Relaxed crystal structures

ZnIn2SnP4 (I-42m), relaxed in HSEsol:
{"group": "I-42m", "cell": {"a": 5.733, "c": 11.483}, "sites": [["Zn", "2a", 0, 0, 0], ["In", "4d", 0, 0.5, 0.25], ["Sn", "2b", 0, 0, 0.5], ["P", "8i", 0.2413, 0.2413, 0.1193]]}
